Relaxed structures: P4/nmm WO3(001) on Fd-3m Si(110)

3 cells of WO3(001) on 4 of Si(110), with [110] along [1-10]; the film is strained by +2.4% and −3.4% in the plane and +0.0% along its normal. The learned potential PET-MAD placed the film on the substrate, for up to three pairs of terminations. DFT then relaxed up to 6 Å on each side of the interface, with the rest of the substrate held and the rest of the film rigid, and the same atoms of each slab alone.

The interface (8 H, 108 O, 96 Si and 36 W atoms), relaxed in r2SCAN+rVV10:
248
Lattice="-7.6806 0 0 -3.8403 -10.862 0 0 0 60.48" pbc="T T F"
H -7.673 -8.639 6.653
H -3.832 -8.639 6.653
H -9.589 -6.282 6.653
H -5.749 -6.282 6.653
H -7.673 -3.208 6.653
H -3.832 -3.208 6.653
H -5.749 -0.851 6.653
H -1.909 -0.851 6.653
Si -9.593 -10.842 7.868
Si -5.753 -10.842 7.868
Si -7.672 -9.507 7.869
Si -3.832 -9.507 7.869
Si -5.753 -5.411 7.868
Si -1.913 -5.411 7.868
Si -7.672 -4.076 7.869
Si -3.832 -4.076 7.869
Si -7.675 -8.139 9.769
Si -3.834 -8.139 9.769
Si -9.594 -6.785 9.767
Si -5.754 -6.785 9.767
Si -7.675 -2.708 9.769
Si -3.835 -2.708 9.769
Si -5.754 -1.354 9.767
Si -1.913 -1.354 9.767
Si -9.598 -10.858 11.683
Si -5.758 -10.858 11.683
Si -7.677 -9.503 11.681
Si -3.836 -9.503 11.681
Si -9.598 -5.427 11.683
Si -5.758 -5.427 11.683
Si -7.677 -4.072 11.681
Si -3.836 -4.072 11.681
Si -7.681 -8.146 13.596
Si -3.84 -8.146 13.596
Si -9.601 -6.789 13.596
Si -5.76 -6.789 13.596
Si -7.681 -2.716 13.596
Si -3.84 -2.716 13.596
Si -5.76 -1.358 13.596
Si -1.92 -1.358 13.596
Si -7.681 -9.504 15.516
Si -3.84 -9.504 15.516
Si -5.76 -5.431 15.516
Si -1.92 -5.431 15.516
Si -7.681 -4.073 15.516
Si -3.84 -4.073 15.516
Si -5.76 0 15.516
Si -1.92 0 15.516
Si -7.681 -8.146 17.436
Si -3.84 -8.146 17.436
Si -9.601 -6.789 17.436
Si -5.76 -6.789 17.436
Si -7.681 -2.716 17.436
Si -3.84 -2.716 17.436
Si -5.76 -1.358 17.436
Si -1.92 -1.358 17.436
Si -7.681 -9.504 19.356
Si -3.84 -9.504 19.356
Si -5.76 -5.431 19.356
Si -1.92 -5.431 19.356
Si -7.681 -4.073 19.356
Si -3.84 -4.073 19.356
Si -5.76 0 19.356
Si -1.92 0 19.356
Si -7.681 -8.146 21.276
Si -3.84 -8.146 21.276
Si -9.601 -6.789 21.276
Si -5.76 -6.789 21.276
Si -7.681 -2.716 21.276
Si -3.84 -2.716 21.276
Si -5.76 -1.358 21.276
Si -1.92 -1.358 21.276
Si -7.681 -9.504 23.197
Si -3.84 -9.504 23.197
Si -5.76 -5.431 23.197
Si -1.92 -5.431 23.197
Si -7.681 -4.073 23.197
Si -3.84 -4.073 23.197
Si -5.76 0 23.197
Si -1.92 0 23.197
Si -7.702 -8.194 25.144
Si -3.8 -8.193 25.143
Si -5.753 -6.885 25.072
Si -9.592 -6.803 25.112
Si -7.68 -2.653 25.078
Si -3.866 -2.654 25.073
Si -5.77 -1.284 25.202
Si -1.933 -1.286 25.179
Si -7.657 -4.152 26.876
Si -3.902 -4.123 26.871
Si -5.777 -5.535 26.95
Si -1.969 -5.408 26.991
Si -5.774 -10.744 27.13
Si -7.734 -9.404 27.179
Si -3.779 -9.441 27.18
Si -5.742 -0.071 27.285
Si -7.445 -2.54 28.459
Si -3.864 -2.618 28.582
Si -3.739 -7.61 28.677
Si -1.82 -1.569 28.788
Si -7.967 -7.85 28.997
Si -5.837 -6.635 29.07
Si -9.628 -6.186 29.209
Si -5.655 -1.411 29.363
O -5.639 -5.344 30.102
O -8.469 -8.786 30.278
O -1.678 -1.019 30.317
O -1.379 -3.333 31.848
O -3.415 -9.116 31.927
O -5.171 -7.047 31.934
W -5.277 -5.135 31.981
O -3.52 -4.881 31.957
O -5.798 -3.332 31.973
W -8.885 -8.745 32.137
O -9.588 -6.984 32.052
O -7.387 -5.434 32.106
O -3.625 -1.85 32.087
W -1.897 -1.521 32.121
O -8.932 -10.598 32.173
O -7.45 -1.193 32.215
O -5.847 -10.475 32.304
W -9.127 -5.168 32.3
W -5.722 -1.496 32.367
W -5.084 -8.814 32.467
O -7.207 -8.394 32.522
O -5.374 -5.175 33.933
O -9.309 -8.767 34.027
O -9.281 -5.095 34.04
O -1.641 -1.617 34.007
O -5.454 -1.593 34.111
O -5.035 -8.697 34.181
W -9.099 -8.778 35.844
W -5.245 -5.157 35.791
W -1.407 -1.538 35.853
O -9.251 -10.598 36.009
O -5.616 -10.6 36.009
O -3.491 -8.887 36.046
O -7.335 -8.695 35.98
O -9.456 -6.979 36.009
O -5.41 -6.978 36.009
O -7.332 -5.267 36.046
O -3.494 -5.074 35.98
O -5.616 -3.358 36.009
O -1.57 -3.357 36.009
O -3.491 -1.646 36.046
O -7.335 -1.453 35.98
W -5.24 -8.802 36.281
W -9.081 -5.181 36.281
W -5.24 -1.56 36.281
O -9.208 -8.774 37.903
O -5.368 -5.154 37.903
O -1.528 -1.533 37.903
O -5.372 -8.794 38.037
O -9.212 -5.173 38.037
O -5.372 -1.552 38.037
W -9.082 -8.777 39.657
W -5.242 -5.156 39.657
W -1.402 -1.535 39.657
O -9.251 -10.598 39.929
O -5.616 -10.6 39.929
O -7.335 -8.695 39.9
O -9.456 -6.979 39.929
O -5.41 -6.978 39.929
O -3.494 -5.074 39.9
O -5.616 -3.358 39.929
O -1.57 -3.357 39.929
O -7.335 -1.453 39.9
O -3.491 -8.887 39.966
O -7.332 -5.267 39.966
O -3.491 -1.646 39.966
W -5.24 -8.802 40.201
W -9.081 -5.181 40.201
W -5.24 -1.56 40.201
O -9.208 -8.774 41.823
O -5.368 -5.154 41.823
O -1.528 -1.533 41.823
O -5.372 -8.794 41.957
O -9.212 -5.173 41.957
O -5.372 -1.552 41.957
W -9.082 -8.777 43.577
W -5.242 -5.156 43.577
W -1.402 -1.535 43.577
O -9.251 -10.598 43.849
O -5.616 -10.6 43.849
O -7.335 -8.695 43.82
O -9.456 -6.979 43.849
O -5.41 -6.978 43.849
O -3.494 -5.074 43.82
O -5.616 -3.358 43.849
O -1.57 -3.357 43.849
O -7.335 -1.453 43.82
O -3.491 -8.887 43.886
O -7.332 -5.267 43.886
O -3.491 -1.646 43.886
W -5.24 -8.802 44.121
W -9.081 -5.181 44.121
W -5.24 -1.56 44.121
O -9.208 -8.774 45.743
O -5.368 -5.154 45.743
O -1.528 -1.533 45.743
O -5.372 -8.794 45.877
O -9.212 -5.173 45.877
O -5.372 -1.552 45.877
W -9.082 -8.777 47.497
W -5.242 -5.156 47.497
W -1.402 -1.535 47.497
O -7.335 -8.695 47.74
O -3.494 -5.074 47.74
O -7.335 -1.453 47.74
O -9.251 -10.598 47.769
O -5.616 -10.6 47.77
O -3.491 -8.887 47.807
O -9.456 -6.979 47.77
O -5.41 -6.978 47.769
O -7.332 -5.267 47.807
O -5.616 -3.358 47.77
O -1.57 -3.357 47.769
O -3.491 -1.646 47.807
W -5.24 -8.802 48.041
W -9.081 -5.181 48.041
W -5.24 -1.56 48.041
O -9.215 -8.79 49.663
O -5.375 -5.169 49.663
O -1.534 -1.549 49.663
O -5.378 -8.789 49.795
O -9.219 -5.168 49.795
O -5.378 -1.548 49.795
W -9.123 -8.77 51.385
W -5.283 -5.149 51.385
W -1.442 -1.529 51.385
O -7.38 -8.608 51.743
O -3.54 -4.987 51.743
O -7.38 -1.366 51.743
O -3.485 -8.963 51.812
O -7.325 -5.342 51.812
O -3.485 -1.721 51.812
O -5.688 -10.655 51.88
O -9.158 -10.539 51.906
O -9.528 -7.035 51.88
O -5.318 -6.918 51.906
O -5.688 -3.414 51.88
O -1.478 -3.298 51.906
W -5.262 -8.807 52.109
W -9.102 -5.186 52.109
W -5.262 -1.565 52.109
O -5.35 -8.812 53.797
O -9.191 -5.191 53.797
O -5.35 -1.57 53.797

The strained slab of P4/nmm WO3(001) alone (108 O and 36 W atoms), relaxed in r2SCAN+rVV10:
144
Lattice="-7.6806 0 0 -3.8403 -10.862 0 0 0 38.4" pbc="T T F"
O -9.134 -8.844 7.327
O -5.294 -5.21 7.322
O -1.726 -1.617 7.343
W -9.034 -8.826 9.012
W -5.193 -5.201 9.007
W -1.826 -1.619 9.029
O -5.619 -10.589 9.243
O -5.253 -7.089 9.231
O -9.456 -6.976 9.229
O -5.608 -3.357 9.246
O -9.076 -10.717 9.254
O -7.254 -8.666 9.307
O -3.41 -5.051 9.3
O -1.408 -3.462 9.262
O -3.604 -1.775 9.33
O -3.462 -9.022 9.405
O -7.305 -5.398 9.398
O -7.394 -1.421 9.415
W -5.213 -8.86 9.742
W -9.055 -5.243 9.741
W -5.643 -1.584 9.756
O -9.2 -8.833 11.322
O -5.357 -5.213 11.32
O -1.586 -1.596 11.331
O -5.333 -8.847 11.469
O -9.175 -5.242 11.468
O -5.496 -1.603 11.482
W -9.101 -8.83 13.071
W -5.261 -5.209 13.069
W -1.424 -1.589 13.076
O -7.353 -8.75 13.347
O -3.513 -5.129 13.347
O -7.353 -1.508 13.347
O -9.269 -10.653 13.376
O -5.635 -10.655 13.377
O -3.51 -8.942 13.414
O -9.475 -7.034 13.377
O -5.429 -7.033 13.376
O -7.35 -5.322 13.414
O -5.635 -3.413 13.377
O -1.589 -3.412 13.376
O -3.51 -1.701 13.414
W -5.259 -8.857 13.649
W -9.099 -5.236 13.649
W -5.259 -1.615 13.649
O -9.227 -8.829 15.27
O -5.387 -5.209 15.27
O -1.546 -1.588 15.27
O -5.39 -8.849 15.405
O -9.231 -5.228 15.405
O -5.39 -1.607 15.405
W -9.101 -8.831 17.025
W -5.261 -5.211 17.025
W -1.421 -1.59 17.025
O -9.269 -10.653 17.297
O -5.635 -10.655 17.297
O -3.51 -8.942 17.334
O -7.353 -8.75 17.267
O -9.475 -7.034 17.297
O -5.429 -7.033 17.297
O -7.35 -5.322 17.334
O -3.513 -5.129 17.267
O -5.635 -3.413 17.297
O -1.589 -3.412 17.297
O -3.51 -1.701 17.334
O -7.353 -1.508 17.267
W -5.259 -8.857 17.569
W -9.099 -5.236 17.569
W -5.259 -1.615 17.569
O -9.227 -8.829 19.191
O -5.387 -5.209 19.191
O -1.546 -1.588 19.191
O -5.39 -8.849 19.325
O -9.231 -5.228 19.325
O -5.39 -1.607 19.325
W -9.101 -8.831 20.945
W -5.261 -5.211 20.945
W -1.421 -1.59 20.945
O -9.269 -10.653 21.217
O -5.635 -10.655 21.217
O -7.353 -8.75 21.188
O -9.475 -7.034 21.217
O -5.429 -7.033 21.217
O -3.513 -5.129 21.188
O -5.635 -3.413 21.217
O -1.589 -3.412 21.217
O -7.353 -1.508 21.188
O -3.51 -8.942 21.254
O -7.35 -5.322 21.254
O -3.51 -1.701 21.254
W -5.259 -8.857 21.489
W -9.099 -5.236 21.489
W -5.259 -1.615 21.489
O -9.227 -8.829 23.111
O -5.387 -5.209 23.111
O -1.546 -1.588 23.111
O -5.39 -8.849 23.245
O -9.231 -5.228 23.245
O -5.39 -1.607 23.245
W -9.101 -8.831 24.865
W -5.261 -5.211 24.865
W -1.421 -1.59 24.865
O -9.269 -10.653 25.137
O -5.635 -10.655 25.137
O -7.353 -8.75 25.108
O -9.475 -7.034 25.137
O -5.429 -7.033 25.137
O -3.513 -5.129 25.108
O -5.635 -3.413 25.137
O -1.589 -3.412 25.137
O -7.353 -1.508 25.108
O -3.51 -8.942 25.174
O -7.35 -5.322 25.174
O -3.51 -1.701 25.174
W -5.259 -8.857 25.409
W -9.099 -5.236 25.409
W -5.259 -1.615 25.409
O -9.234 -8.845 27.03
O -5.393 -5.224 27.03
O -1.553 -1.604 27.03
O -5.397 -8.844 27.163
O -9.238 -5.223 27.163
O -5.397 -1.603 27.163
W -9.142 -8.825 28.752
W -5.301 -5.204 28.752
W -1.461 -1.584 28.752
O -7.399 -8.663 29.111
O -3.559 -5.042 29.111
O -7.399 -1.421 29.111
O -5.707 -10.71 29.248
O -3.503 -9.018 29.18
O -9.547 -7.09 29.248
O -7.344 -5.397 29.18
O -5.707 -3.469 29.248
O -3.503 -1.776 29.18
O -9.177 -10.594 29.274
O -5.337 -6.973 29.274
O -1.496 -3.353 29.274
W -5.28 -8.862 29.477
W -9.121 -5.241 29.477
W -5.28 -1.621 29.477
O -5.369 -8.867 31.164
O -9.209 -5.246 31.164
O -5.369 -1.625 31.164
